Relaxed structures: Fm-3m Al(100) on P4/nmm LaCuOSe(102)

6 cells of Al(100) on 1 of LaCuOSe(102), with [001] along [010]; the film is strained by +1.6% and −0.2% in the plane and −0.7% along its normal. The learned potential PET-MAD placed the film on the substrate, for up to three pairs of terminations. DFT then relaxed up to 6 Å on each side of the interface, with the rest of the substrate held and the rest of the film rigid, and the same atoms of each slab alone.

The interface (Al36Cu14La14O14Se14), relaxed in r2SCAN+rVV10:
92
Lattice="4.0426 0 0 0 11.9122 0 0 0 44.8" pbc="T T F"
O 0 1.399 6.726
Se 4.042 9.895 7.084
Cu 0.002 7.51 7.244
La 4.041 3.62 7.402
La 2.017 0.488 7.474
Se 2.021 6.237 7.481
O 2.021 2.746 8.169
Cu 2.023 8.868 8.169
Cu 0.005 10.063 9.549
O 4.042 4.103 9.652
Se 0.002 0.611 10.108
La 4.042 6.408 10.275
La 2.019 3.207 10.523
Se 2.024 8.999 10.634
O 2.022 5.494 11.106
Cu 2.024 11.438 11.086
Cu 0 0.937 12.584
O 0 6.893 12.584
Se 0 3.389 13.07
La 0 9.172 13.229
La 2.021 5.986 13.422
Se 2.021 11.77 13.581
Cu 2.021 2.309 14.068
O 2.021 8.265 14.068
Cu 0 3.681 15.552
O 0 9.637 15.552
Se 0 6.133 16.039
La 0 0.004 16.198
La 2.021 8.729 16.391
Se 2.021 2.601 16.55
Cu 2.021 5.053 17.037
O 2.021 11.009 17.037
O 0 0.469 18.521
Cu 0 6.425 18.521
Se 0 8.876 19.008
La 0 2.748 19.167
La 2.021 11.473 19.36
Se 2.021 5.345 19.519
O 2.021 1.84 20.006
Cu 2.021 7.797 20.006
O 0 3.216 21.497
Cu 4.041 9.16 21.483
Se 4.042 11.615 21.882
La 0.001 5.485 22.124
La 2.022 2.287 22.354
Se 2.021 8.069 22.484
Cu 2.019 10.537 22.84
O 2.022 4.597 22.977
Cu 0.004 11.869 24.357
O 0.001 6.059 24.47
Se 0.002 2.357 24.981
La 0.002 8.366 25.038
La 2.023 5.098 25.271
Se 2.025 10.809 25.294
O 2.023 7.467 26.054
Cu 2.024 1.876 26.517
Al 2.024 7.554 27.851
Al 2.024 11.568 27.915
Al 0.003 1.591 28.065
Al 0.003 9.545 28.242
Al 2.024 3.576 28.302
Al 0.003 5.502 28.25
Al 0.003 7.539 30.133
Al 2.024 9.526 30.116
Al 0.003 11.532 30.099
Al 2.024 1.538 30.216
Al 0.003 3.546 30.228
Al 2.024 5.59 30.203
Al 0.003 1.559 32.221
Al 2.024 3.582 32.231
Al 0.003 5.555 32.236
Al 2.025 7.56 32.181
Al 0.003 9.532 32.214
Al 2.025 11.473 32.188
Al 2.025 1.577 34.219
Al 0.003 3.563 34.219
Al 2.025 5.548 34.219
Al 0.003 7.534 34.219
Al 2.025 9.519 34.219
Al 0.003 11.504 34.219
Al 0.003 1.577 36.22
Al 2.025 3.562 36.22
Al 0.003 5.547 36.22
Al 2.025 7.533 36.22
Al 0.003 9.518 36.22
Al 2.025 11.504 36.22
Al 2.026 1.575 38.239
Al 0.005 3.561 38.239
Al 2.026 5.546 38.239
Al 0.005 7.531 38.239
Al 2.026 9.517 38.239
Al 0.005 11.502 38.239

The strained slab of Fm-3m Al(100) alone (Al36), relaxed in r2SCAN+rVV10:
36
Lattice="4.0426 0 0 0 11.9122 0 0 0 24" pbc="T T F"
Al 0.008 1.556 6.969
Al 2.029 3.541 6.969
Al 0.008 5.526 6.969
Al 2.029 7.512 6.969
Al 0.008 9.497 6.969
Al 2.029 11.482 6.969
Al 2.029 1.556 8.999
Al 0.008 3.541 8.999
Al 2.029 5.527 8.999
Al 0.008 7.512 8.999
Al 2.029 9.497 8.999
Al 0.008 11.483 8.999
Al 0.007 1.556 11.014
Al 2.029 3.542 11.014
Al 0.007 5.527 11.014
Al 2.029 7.512 11.014
Al 0.007 9.498 11.014
Al 2.029 11.483 11.014
Al 2.028 1.556 13.005
Al 0.007 3.542 13.005
Al 2.028 5.527 13.005
Al 0.007 7.512 13.005
Al 2.028 9.498 13.005
Al 0.007 11.483 13.005
Al 0.007 1.555 15.006
Al 2.028 3.541 15.006
Al 0.007 5.526 15.006
Al 2.028 7.512 15.006
Al 0.007 9.497 15.006
Al 2.028 11.482 15.006
Al 2.029 1.554 17.024
Al 0.008 3.539 17.024
Al 2.029 5.525 17.024
Al 0.008 7.51 17.024
Al 2.029 9.495 17.024
Al 0.008 11.481 17.024
